Relaxed structures: amorphous As27Ge18Si14S41

A learned potential made each cell by melting and quenching, and set its density. DFT then relaxed only the atoms.

A cell of the glass (As22Ge14S33Si11), relaxed in r2SCAN-D3:
80
Lattice="13.0179 0 0 0 13.0179 0 0 0 13.0179" pbc="T T T"
S 5.714 2.241 0.008
Si 5.416 0.146 0.17
As 8.289 4.608 0.283
As 8.926 8.342 0.296
Ge 8.84 12.977 0.583
As 6.67 7.269 0.67
S 5.41 9.225 0.675
S 12.969 11.183 1.092
S 12.09 1.283 1.314
As 10.446 4.702 1.542
As 10.628 7.203 1.604
S 3.546 6.336 1.658
Ge 6.896 10.82 1.723
Ge 3.216 8.722 1.856
S 5.355 12.479 2.166
Si 12.669 12.669 2.58
S 1.367 3.872 2.869
S 0.848 7.497 3.076
Si 2.193 5.849 3.183
Ge 7.097 7.477 3.272
S 1.442 0.008 3.682
As 9.521 7.911 3.663
S 4.258 2.346 3.833
As 5.963 9.592 3.865
As 10.912 12.087 4.103
S 3.87 8.998 4.188
Si 2.56 3.459 4.582
As 7.956 4.353 4.574
Ge 12.361 7.983 4.722
As 6.22 6.062 4.996
S 7.153 0.755 5.062
As 11.19 1.299 5.115
Ge 9.738 5.936 5.111
S 2.945 5.475 5.163
As 12.454 10.552 5.427
S 11.825 5.165 5.502
Ge 0.515 0.789 5.594
Si 5.177 1.508 5.574
As 7.147 10.073 5.948
S 4.053 12.792 6.123
S 1.653 2.58 6.307
Ge 7.517 3.385 6.816
As 12.906 6.735 6.794
As 10.541 10.105 6.932
S 5.288 3.068 7.064
As 6.883 7.84 7.067
Ge 7.98 0.963 7.18
Ge 9.157 6.931 7.241
Ge 5.472 11.437 7.235
As 0.608 11.887 7.165
Ge 10.421 0.776 7.395
S 3.887 6.945 8.102
As 11.189 7.971 8.19
S 8.207 5.004 8.411
S 3.818 10.523 8.492
As 11.531 11.86 8.486
S 11.044 2.693 8.55
S 6.784 12.71 8.579
Si 4.452 8.648 9.31
As 6.773 8.903 9.636
S 3.033 1.751 9.716
Si 9.443 3.565 9.66
S 1.485 5.043 10
Si 3.268 6.212 10.006
S 7.938 2.267 10.277
Si 2.822 3.566 10.819
S 4.586 4.757 10.852
As 7.122 6.951 10.892
S 3.276 8.096 11.032
S 0.414 0.129 11.11
As 9.528 7.462 11.074
Ge 9.911 5.079 11.526
Si 2.342 0.96 11.581
S 10.356 12.381 11.903
S 7.028 12.099 12.255
S 3.52 12.422 12.401
Ge 7.974 2.222 12.662
S 2.203 2.773 12.693
S 11.762 4.579 12.698
Si 12.204 12.759 12.833

A cell of the glass (As22Ge15S33Si11), relaxed in r2SCAN-D3:
81
Lattice="13.0705 0 0 0 13.0705 0 0 0 13.0705" pbc="T T T"
Si 3.77 6.648 0.035
S 6.942 9.378 0.162
S 12.159 4.239 0.331
As 13.041 11.647 0.535
As 0.485 0.95 1.019
S 5.57 6.149 1.098
S 2.055 6.197 1.16
S 9.621 7.491 1.235
As 3.754 10.16 1.157
As 2.87 0.684 1.634
Ge 8.742 9.625 1.681
Ge 11.733 7.585 1.93
As 1.451 10.295 2.082
As 12.127 5.121 2.371
S 6.904 12.3 2.506
As 10.275 1.151 2.923
As 9.763 4.651 3.032
Ge 1.403 3.778 3.163
Si 0.388 0.455 3.364
As 2.287 12.101 3.486
S 7.197 8.97 3.61
Si 8.195 0.288 3.831
S 11.586 12.633 3.904
Ge 4.703 8.813 4.224
As 11.766 8.864 4.181
Si 6.891 10.967 4.216
S 6.965 1.87 4.538
As 10.638 2.947 4.599
As 9.335 6.524 4.614
S 0.937 2.053 4.668
S 6.095 5.267 4.693
S 1.705 5.529 4.733
As 0.881 9.468 5.081
S 5.1 10.881 5.281
S 8.541 11.841 5.29
As 11.569 6.845 5.634
Ge 8.536 2.767 5.813
Ge 7.957 5.105 6.042
Ge 2.939 5.203 6.489
Si 5.207 5.964 6.466
S 4.46 7.916 6.482
As 12.393 10.482 6.731
S 11.291 1.293 7.422
As 11.086 8.413 7.507
Ge 1.597 9.923 7.539
Ge 9.205 1.834 7.981
Ge 12.752 4.874 8.073
As 6.955 6.029 8.072
Ge 8.98 9.984 8.163
S 1.926 5.497 8.363
S 1.045 0.209 8.701
Ge 2.285 2.254 8.981
S 8.2 0.199 9.112
Si 12.399 1.274 9.217
Ge 12.281 7.188 9.343
S 10.859 10.971 9.267
S 9.368 3.625 9.358
S 5.766 2.808 9.462
S 1.25 8.413 9.476
Si 7.347 4.261 9.641
S 0.15 3.197 9.803
S 8.113 8.826 10.037
Si 9.836 12.473 10.273
S 5.904 11.324 10.505
S 11.245 0.848 10.973
S 11.14 7.873 11.184
Si 5.031 1.91 11.313
S 2.929 1.964 11.259
S 4.052 5.45 11.336
Si 7.568 10.28 11.437
S 7.599 5.348 11.468
Ge 1.476 9.195 11.648
As 1.3 11.675 11.59
S 8.991 11.772 12.109
As 3.836 8.819 12.186
As 5.726 12.807 12.166
Ge 0.83 5.343 12.329
Si 5.776 4.909 12.457
As 12.82 7.638 12.626
As 3.422 12.172 12.919
S 5.809 2.859 13.067

A cell of the glass (As22Ge15S34Si12), relaxed in r2SCAN-D3:
83
Lattice="13.1765 0 0 0 13.1765 0 0 0 13.1765" pbc="T T T"
Si 4.807 2.332 0.082
Ge 1.91 3.134 0.077
S 1.216 0.925 0.295
S 4.787 0.227 0.396
Si 2.87 7.721 0.519
S 2.316 9.814 0.48
S 8.301 0.197 0.92
S 3.723 3.5 1.45
S 1.232 6.606 1.352
S 4.728 7.316 1.414
As 11.138 8.5 1.432
Si 9.967 6.422 1.807
As 9.495 10.234 1.884
Ge 9.876 1.155 2.398
S 12.512 12.257 2.71
S 11.345 5.121 2.783
S 8.331 2.854 3.103
As 7.971 6.705 3.107
Ge 13.074 9.192 3.163
S 6.12 10.172 3.41
Ge 8.103 9.153 3.608
Si 10.777 11.319 3.567
Ge 9.89 3.964 4.137
S 2.056 0.726 4.202
S 9.468 12.794 4.257
Ge 13.059 0.393 4.51
S 2.188 5.695 4.603
Ge 0.778 7.421 4.797
S 11.542 9.741 4.805
Ge 11.484 2.318 5.215
As 8.939 5.972 5.27
As 3.199 10.315 5.31
S 5.388 7.077 5.401
Si 6.458 10.751 5.451
S 6.319 12.862 5.658
S 5.62 3.374 5.771
S 8.337 9.703 5.788
Ge 6.668 5.33 5.987
Ge 2.222 12.518 6.005
Si 3.397 6.662 6.108
S 0.012 12.512 6.481
As 1.998 8.554 6.619
S 12.76 3.541 6.724
S 10.24 1.367 6.851
As 4.868 10.146 7.1
S 3.365 0.376 7.597
Si 5.263 12.483 7.554
As 4.973 3.575 7.934
Si 11.389 2.655 8.049
As 11.144 7.546 8.012
As 3.318 5.471 8.136
S 6.703 5.146 8.327
As 12.234 9.602 8.728
As 10.308 11.163 8.656
S 9.985 4.096 8.956
As 5.213 6.893 9.013
S 6.286 12.832 9.241
As 9.026 7.46 9.29
Ge 12.059 5.64 9.508
As 8.375 9.835 9.479
S 12.149 1.87 9.883
S 2.771 8.877 10.243
S 8.73 1.265 10.607
Si 10.291 2.689 10.635
S 1.39 5.816 10.959
As 10.891 11.845 11.014
S 2.71 12.054 10.995
As 12.698 10.034 11.137
As 10.409 6.724 11.204
As 5.106 6.109 11.324
S 3.422 2.351 11.495
Si 3.008 7.113 11.466
Si 3.423 10.189 11.844
As 8.927 10.425 11.834
S 5.489 10.094 12.123
Ge 10.844 8.908 12.157
Si 2.977 0.382 12.437
Ge 8.379 1.908 12.752
S 6.613 3.304 12.831
Ge 6.185 7.944 12.836
As 10.367 3.41 12.908
Ge 0.269 5.266 12.913
As 9.057 5.542 12.879

A cell of the glass (As22Ge14S33Si11), relaxed in r2SCAN-D3:
80
Lattice="13.0179 0 0 0 13.0179 0 0 0 13.0179" pbc="T T T"
Ge 4.931 5.004 0.175
S 6.925 6.183 0.387
As 7.166 1.461 0.478
S 11.898 9.12 0.727
S 3.062 8.238 0.874
S 8.647 9.45 0.864
As 9.353 2.376 1.285
S 0.146 5.207 1.593
S 9.784 6.375 1.731
As 5.67 2.838 1.757
S 3.793 11.249 1.753
Si 10.217 8.449 1.893
As 7.168 12.454 1.919
S 0.697 1.703 2.408
Si 3.843 9.218 2.636
As 9.385 0.31 2.703
As 7.76 3.714 2.727
Si 0.245 3.677 3.048
Ge 11.485 5.801 3.007
S 5.795 8.537 3.023
Ge 1.386 10.949 3.045
As 6.103 0.521 3.893
S 11.256 3.748 3.888
As 10.47 9.217 4.112
S 2.536 9.229 4.239
As 8.184 1.783 4.311
Si 0.749 0.988 4.44
S 1.697 4.378 4.423
S 2.142 12.441 4.617
As 12.11 7.492 4.661
S 11.758 0.439 4.95
As 8.558 7.821 4.991
Ge 6.519 9.233 5.078
S 6.521 5.485 5.31
Ge 6.787 11.751 5.46
As 1.719 2.658 5.885
S 8.899 11.829 6.305
Ge 11.029 6.763 6.841
As 5.069 8.485 6.986
Ge 11.624 1.004 7.137
As 12.68 3.247 7.102
As 5.078 11.796 7.193
As 5.91 6.094 7.272
As 9.269 8.447 7.269
S 12.323 10.379 7.636
Ge 9.174 0.596 7.651
S 7.405 2.001 7.653
S 0.177 6.861 7.7
As 9.839 4.73 7.765
S 1.858 12.803 7.93
Ge 8.131 6.494 8.247
Ge 1.296 9.118 8.189
Si 12.841 12.29 8.309
S 4.103 2.36 8.364
As 6.375 10.074 8.41
Ge 5.687 0.779 8.51
Ge 0.597 3.127 9.359
Ge 2.42 1.364 9.473
S 9.016 0.113 9.883
Si 0.279 6.569 9.855
Si 10.541 4.599 10.076
S 1.663 4.964 10.11
S 7.805 7.229 10.348
Ge 5.158 10.777 10.424
S 12.606 12.588 10.412
S 11.717 2.858 10.542
S 1.11 8.373 10.482
S 10.272 9.905 10.674
S 11.405 6.413 10.81
Si 10.579 12.011 10.754
As 5.756 0.13 10.888
S 5.52 4.426 11.001
As 2.773 11.029 11.035
S 8.856 3.992 11.247
Si 7.284 5.493 11.447
As 3.372 0.376 11.565
S 5.748 9.57 12.224
Si 10.315 10.171 12.786
S 10.43 12.308 12.868
Si 3.805 10.013 12.952

A cell of the glass (As22Ge15S34Si12), relaxed in r2SCAN-D3:
83
Lattice="13.1765 0 0 0 13.1765 0 0 0 13.1765" pbc="T T T"
Ge 9.319 0.824 0.152
Ge 7.626 8.809 0.167
Ge 4.46 10.525 0.155
S 5.647 1.947 0.341
S 8.747 3.83 0.619
S 12.228 8.458 0.639
Si 5.862 13.042 0.674
Ge 8.758 10.955 0.951
S 5.55 8.898 1.262
Si 0.72 9.629 1.361
S 8.894 7.417 1.51
S 11.124 1.208 1.749
Ge 10.834 3.822 1.736
S 4.212 12.217 1.697
S 7.731 12.899 1.838
Si 10.623 8.537 2.075
S 0.313 11.567 2.195
Ge 0.919 1.97 2.448
S 0.77 4.432 2.4
S 3.866 5.955 2.822
S 10.067 10.454 2.777
S 1.62 8.758 3.107
S 3.325 2.315 3.377
Si 2.541 4.381 3.465
S 11.284 7.363 3.792
Si 11.005 1.65 3.885
S 10.022 3.499 3.944
Si 0.982 10.598 3.991
S 13.03 1.579 4.476
S 5.955 4.045 4.743
Si 4.926 5.918 4.693
As 9.377 7.889 4.762
S 6.367 7.492 4.904
S 10.026 0.059 4.974
S 2.468 11.58 5.162
Ge 4.181 2.948 5.498
S 12.659 10.378 5.51
As 2.181 4.317 5.823
As 3.165 6.501 6.179
S 9.353 6.456 6.392
S 8.312 2.768 6.646
Si 0.959 11.388 6.695
Si 9.328 0.898 6.792
Si 7.219 6.886 6.839
S 4.732 1.324 6.924
S 0.474 0.157 7.361
S 7.763 12.789 7.468
Ge 6.802 1.645 7.841
S 6.425 5.264 7.813
As 7.2 8.815 8.195
S 10.719 1.398 8.371
As 4.116 6.169 8.421
As 0.138 8.304 8.474
As 1.802 10.101 8.504
As 4.794 8.566 8.585
As 10.777 10.928 8.727
Si 12.065 12.951 8.773
As 2.38 3.281 9.134
As 0.438 4.75 9.15
Ge 1.78 6.844 9.556
As 8.404 7.432 9.868
As 7.196 1.897 10.336
As 11.992 9.456 10.266
S 8.075 4.005 10.403
As 9.085 11.525 10.46
Ge 1.654 1.501 10.706
Ge 0.836 10.89 10.669
S 3.556 0.317 10.903
As 4.888 8.569 11.015
As 12.981 13.081 10.98
As 3.389 4.087 11.277
Ge 12.703 4.105 11.337
Ge 4.887 2.085 11.376
Ge 9.472 9.21 11.357
S 11.126 2.42 11.554
As 6.785 7.093 11.607
S 11.028 5.635 11.749
As 2.814 7.447 11.813
Si 9.663 3.958 11.902
S 6.041 11.736 12.169
Ge 2.144 9.743 12.527
As 10.454 11.743 12.544
As 1.508 3.079 12.604

A cell of the glass (As22Ge15S33Si11), relaxed in r2SCAN-D3:
81
Lattice="13.0705 0 0 0 13.0705 0 0 0 13.0705" pbc="T T T"
S 11.426 10.689 0.098
Si 1.921 2.677 0.232
S 1.912 4.845 0.263
As 3.248 8.613 0.924
Si 9.702 11.458 1.104
As 4.639 10.696 1.165
S 8.203 5.741 1.501
Ge 9.618 7.607 1.524
As 12.86 7.552 1.5
S 11.604 3.906 1.553
Ge 0.385 5.203 1.846
Ge 5.934 6.329 1.825
As 8.267 9.649 1.772
S 1.817 1.916 2.142
Ge 12.882 0.54 2.329
As 4.727 4.259 2.343
S 0.765 11.385 2.696
S 9.841 12.46 2.953
As 11.199 7.147 3.331
S 6.079 7.586 3.687
S 1.055 4.856 3.946
Ge 9.329 10.47 3.952
As 3.286 5.375 4.1
As 6.222 3.805 4.241
S 3.483 12.812 4.25
As 11.453 9.307 4.405
Si 1.375 12.323 4.459
S 0.037 0.849 4.684
Si 6.621 6.024 5.079
Ge 9.543 3.983 5.169
As 4.074 3.348 5.334
S 8.755 6.181 5.262
S 6.907 0.791 5.74
Si 3.473 12.118 6.237
As 8.622 10.724 6.282
S 1.571 11.239 6.35
S 11.666 4.271 6.488
As 10.394 8.631 6.553
As 10.301 12.457 6.657
S 5.193 10.961 6.811
S 5.739 6.478 6.981
Ge 8.48 0.991 7.318
Ge 12.128 6.658 7.314
Si 5.819 12.939 7.349
S 8.51 3.41 7.431
Ge 4.409 4.689 7.358
S 3.874 0.703 7.584
As 1.99 4.617 7.738
S 12.029 9.583 7.842
Si 10.412 4.193 8.226
S 2.521 8.188 8.378
Ge 10.761 11.198 8.695
S 7.178 0.169 8.964
S 10.509 6.149 8.959
As 1.104 6.552 8.959
As 5.147 3.266 9.222
S 10.809 2.788 9.745
As 1.51 1.507 9.756
As 2.747 3.667 9.898
Ge 4.236 8.322 9.906
S 9.282 10.306 10.144
S 11.812 12.431 10.224
S 7.787 6.02 10.664
S 4.38 12.12 10.727
As 12.43 3.999 10.824
Si 5.973 4.827 10.858
Si 2.927 0.512 11.328
As 4.186 6.213 11.422
Si 10.374 11.544 11.502
As 0.157 1.911 11.842
S 2.575 9.141 11.802
Si 3.388 11.083 12.316
S 6.785 3.434 12.368
Ge 8.52 4.812 12.391
S 3.848 2.077 12.47
S 1.708 12.345 12.587
S 9 12.752 12.63
Ge 11.018 4.853 12.681
As 11.209 7.319 12.724
Ge 6.595 9.831 12.812
Ge 5.301 7.669 13.009
